Relaxed surfaces of Sc3B5C (P-62m)

Miller indices refer to the conventional cell with roughly a = 5.4 Å, c = 3.5 Å. A slab's termination, or an adsorbate's site, needn't be the most stable one. Unless it was free, the lattice is the bulk crystal's, which may come from another functional.

A (11-21) slab (25 B, 5 C and 15 Sc atoms), relaxed in r2SCAN with the first 13 atoms held:
45
Lattice="6.3908 0 0 -0.2372 6.3864 0 0 0 24.1622" pbc="T T F"
B 1.699 1.764 10.331
C 0.986 1.023 11.704
B 5.168 3.152 11.704
B 2.958 5.281 11.704
Sc 3.442 1.366 12.06
Sc 1.237 3.49 12.06
Sc 5.419 5.624 12.056
B 5.95 1.684 12.391
B 1.462 6.008 12.391
B 3.672 3.811 12.458
B 5.168 0.941 13.832
C 2.958 3.07 13.832
B 0.749 5.199 13.832
B 5.458 1.269 7.633
B 1.065 5.501 7.633
Sc 1.503 1.56 7.69
C 3.296 3.421 7.725
Sc 5.617 3.665 7.709
Sc 3.454 5.749 7.709
B 3.94 1.976 8.167
B 1.828 4.011 8.167
B 5.92 6.144 8.209
B 3.192 1.094 9.567
B 0.975 3.23 9.567
C 5.172 5.368 9.586
Sc 5.666 1.445 9.958
Sc 3.447 3.578 9.975
Sc 1.234 5.715 9.958
B 5.877 3.963 10.249
B 3.742 6.02 10.249
Sc 5.409 3.405 14.142
Sc 3.202 5.532 14.142
Sc 1.229 1.276 14.154
B 3.686 1.673 14.519
B 1.535 3.745 14.519
B 5.645 5.859 14.585
B 2.933 0.812 15.947
B 0.702 2.961 15.947
C 4.881 5.065 15.895
Sc 5.4 1.214 16.412
Sc 3.186 3.307 16.396
B 5.559 3.665 16.448
Sc 1.013 5.441 16.412
B 3.456 5.691 16.448
B 1.411 1.465 16.49

A (0001) slab (30 B, 6 C and 18 Sc atoms), relaxed in r2SCAN:
54
Lattice="5.314 0 0 0 9.2041 0 0 0 25.5504" pbc="T T F"
Sc 4.436 1.525 7.548
Sc 1.792 3.193 7.597
Sc 1.755 9.128 7.588
B 0.868 1.493 9.222
B 2.664 1.54 9.219
B 0.004 3.093 9.203
B 3.528 3.149 9.209
B 3.504 6.053 9.239
B 2.647 7.644 9.237
C 0.008 9.199 9.209
B 3.61 9.173 9.174
B 0.944 4.628 9.281
C 2.649 4.606 9.303
B 5.29 6.122 9.256
B 0.844 7.697 9.255
Sc 4.432 1.534 10.972
Sc 1.777 3.078 10.998
Sc 4.425 4.598 11.006
Sc 1.764 6.137 10.995
Sc 4.424 7.665 10.976
Sc 1.773 9.2 10.984
C 0 0.001 12.764
B 3.6 0.001 12.763
B 0.856 1.485 12.781
B 2.656 1.534 12.781
B 0.001 3.066 12.775
B 3.513 3.115 12.775
B 0.943 4.603 12.788
C 2.657 4.603 12.786
B 3.513 6.087 12.769
B 5.313 6.136 12.77
B 0.856 7.717 12.775
B 2.658 7.668 12.776
Sc 1.768 9.2 14.545
Sc 4.421 1.535 14.555
Sc 1.767 3.063 14.574
Sc 4.43 4.598 14.567
Sc 1.775 6.136 14.579
Sc 4.434 7.68 14.552
C 5.306 0.004 16.247
B 3.601 0.025 16.269
B 0.847 1.45 16.311
B 2.633 1.52 16.294
B 5.304 3.042 16.313
B 3.501 3.095 16.295
C 2.665 4.597 16.341
B 0.007 6.142 16.331
B 3.525 6.095 16.328
B 2.661 7.695 16.347
B 0.871 7.751 16.341
B 0.953 4.571 16.377
Sc 4.412 4.526 17.962
Sc 1.779 6.127 18.002
Sc 4.449 7.795 17.954

A (30-32) slab (45 B, 9 C and 27 Sc atoms), relaxed in r2SCAN:
81
Lattice="5.314 0 0 0 14.0764 0 0 0 24.2578" pbc="T T F"
Sc 4.424 3.082 7.439
Sc 4.424 7.781 7.453
Sc 4.448 12.448 7.455
B 5.237 5.393 7.648
B 3.616 0.693 7.654
B 5.226 0.7 7.66
B 3.605 5.351 7.728
B 3.688 10.132 7.705
C 5.211 10.14 7.755
Sc 1.751 11.351 8.549
Sc 1.768 1.979 8.575
B 0.969 4.354 8.606
C 2.668 4.36 8.648
Sc 1.763 6.683 8.589
B 0.839 9.106 8.614
B 2.639 9.06 8.62
B 2.649 13.722 8.64
B 0.87 13.704 8.679
B 0.009 3.358 9.792
B 3.521 3.39 9.77
B 3.51 8.02 9.837
B 5.312 8.043 9.806
B 3.601 12.736 9.818
C 5.306 12.746 9.822
Sc 4.437 1.007 9.874
Sc 4.434 5.713 9.871
Sc 4.419 10.397 9.904
Sc 1.773 4.694 10.937
B 0.949 7.027 10.945
C 2.648 7.027 10.943
Sc 1.769 9.384 10.94
B 0.867 11.758 10.915
Sc 1.771 14.072 10.937
B 0.872 2.313 10.988
B 2.654 2.34 10.952
B 2.644 11.725 10.956
C 0.005 1.343 12.129
B 3.589 1.343 12.129
Sc 4.431 3.688 12.121
B 0.01 6.036 12.123
B 3.5 6.068 12.089
Sc 4.416 8.381 12.129
B 0.01 10.726 12.134
Sc 4.431 13.074 12.136
B 3.5 10.694 12.169
B 2.654 0.346 13.306
B 0.872 0.373 13.27
Sc 1.771 2.69 13.321
B 0.867 5.005 13.343
B 2.644 5.037 13.301
Sc 1.769 7.379 13.318
B 0.949 9.736 13.313
C 2.648 9.735 13.315
Sc 1.773 12.069 13.321
Sc 4.437 1.679 14.384
B 3.601 4.027 14.44
C 5.306 4.017 14.436
Sc 4.419 6.366 14.354
B 3.51 8.742 14.421
Sc 4.434 11.05 14.387
B 5.312 8.72 14.452
B 0.009 13.405 14.466
B 3.521 13.373 14.488
B 2.649 3.041 15.617
B 0.87 3.058 15.579
B 0.839 7.657 15.644
B 2.639 7.703 15.638
C 2.668 12.403 15.61
Sc 1.768 0.707 15.682
Sc 1.751 5.412 15.708
Sc 1.763 10.079 15.669
B 0.969 12.408 15.652
C 5.211 6.623 16.503
B 3.605 11.412 16.53
B 3.616 1.993 16.604
B 5.226 1.986 16.598
B 3.688 6.631 16.553
B 5.237 11.369 16.61
Sc 4.448 4.315 16.803
Sc 4.424 8.981 16.805
Sc 4.424 13.681 16.819

A (10-10) slab (15 B, 3 C and 9 Sc atoms), relaxed in r2SCAN with the first 9 atoms held:
27
Lattice="3.5501 0 0 0 5.314 0 0 0 27.2201" pbc="T T F"
Sc 0 0.889 12.052
C 1.775 2.657 12.052
B 1.775 4.373 12.052
B 1.775 1.799 13.538
B 1.775 0 13.586
Sc 0 3.541 13.583
Sc 0 0.884 15.123
B 1.775 2.657 15.12
B 1.775 4.456 15.168
Sc 0 3.71 7.318
C 1.775 0.059 7.618
B 1.775 1.58 7.558
B 1.775 2.675 8.923
Sc 0 0.885 8.992
B 1.775 4.442 8.952
Sc 0 3.534 10.501
B 1.775 5.3 10.542
B 1.775 1.793 10.564
B 1.775 1.713 16.637
C 1.775 5.313 16.647
Sc 0 3.541 16.669
Sc 0 0.874 18.175
B 1.775 2.67 18.193
B 1.775 4.432 18.159
B 1.775 0.066 19.618
B 1.775 1.689 19.584
Sc 0 3.574 19.878

A (21-31) slab (35 B, 7 C and 21 Sc atoms), relaxed in r2SCAN with the first 23 atoms held:
63
Lattice="6.3908 0 0 1.7349 8.6972 0 0 0 25.8177" pbc="T T F"
B 5.168 3.317 11.095
B 1.462 6.254 11.062
Sc 1.237 3.732 11.357
C 0.986 1.252 11.615
B 3.672 4.139 11.664
Sc 3.442 1.672 11.877
B 5.95 2.061 12.12
B 4.93 7.886 12.136
Sc 7.391 8.304 12.393
B 1.699 0.062 12.624
B 7.14 5.821 12.657
Sc 3.209 6.236 12.919
C 2.958 3.757 13.177
B 5.644 6.644 13.226
Sc 5.414 4.176 13.439
B 5.168 1.693 13.698
B 1.531 4.566 13.682
Sc 1.237 2.111 13.955
B 3.672 2.567 14.186
B 2.721 8.326 14.219
Sc 3.446 0.044 14.481
C 4.93 6.262 14.739
B 5.881 0.452 14.788
B 5.291 0.298 7.706
Sc 1.457 0.853 7.698
B 3.937 0.993 8.013
B 3.031 7.084 8.141
Sc 5.374 7.288 8.134
B 7.911 7.809 8.516
C 5.259 5.076 8.747
Sc 1.209 5.334 8.668
B 3.787 5.779 9.03
B 1.036 2.951 9.106
Sc 3.505 3.33 9.142
B 3.177 0.807 9.539
B 5.912 3.828 9.535
Sc 5.671 1.263 9.8
B 1.697 1.659 10.087
C 7.13 7.449 10.088
Sc 3.197 7.884 10.346
B 2.938 5.37 10.563
B 5.725 8.244 10.568
Sc 5.416 5.824 10.882
Sc 7.387 6.669 14.959
B 7.149 4.216 15.234
B 3.517 7.09 15.25
Sc 3.222 4.61 15.483
B 5.677 5.069 15.749
B 2.959 2.117 15.778
Sc 5.398 2.488 16.023
C 5.13 0.009 16.254
B 1.489 3 16.299
Sc 1.198 0.503 16.683
B 3.702 0.833 16.729
B 2.696 6.681 16.82
B 7.539 7.511 17.123
Sc 5.156 7.141 17.174
B 4.895 4.619 17.424
C 0.75 2.773 17.729
Sc 1.035 5.171 17.675
B 3.387 5.343 17.74
Sc 3.116 2.909 18.127
B 5.876 3.409 18.075
